Relaxed crystal structures

Bi2Sb2S3 (R-3m), relaxed in r2SCAN+rVV10:
{"group": "R-3m", "cell": {"a": 4.106, "c": 39.88}, "sites": [["Bi", "6c", 0, 0, 0.2882], ["Sb", "6c", 0, 0, 0.1467], ["S", "3a", 0, 0, 0], ["S", "6c", 0, 0, 0.4135]]}

Bi5S7 (C2/m), relaxed in r2SCAN+rVV10:
{"group": "C2/m", "cell": {"a": 13.099, "b": 4.137, "c": 11.818, "beta": 105.68}, "sites": [["Bi", "2a", 0, 0, 0], ["Bi", "4i", 0.1194, 0, 0.4348], ["Bi", "4i", 0.3113, 0, 0.1769], ["S", "2d", 0, 0.5, 0.5], ["S", "4i", 0.0476, 0, 0.784], ["S", "4i", 0.2695, 0, 0.6454], ["S", "4i", 0.3433, 0, 0.9571]]}
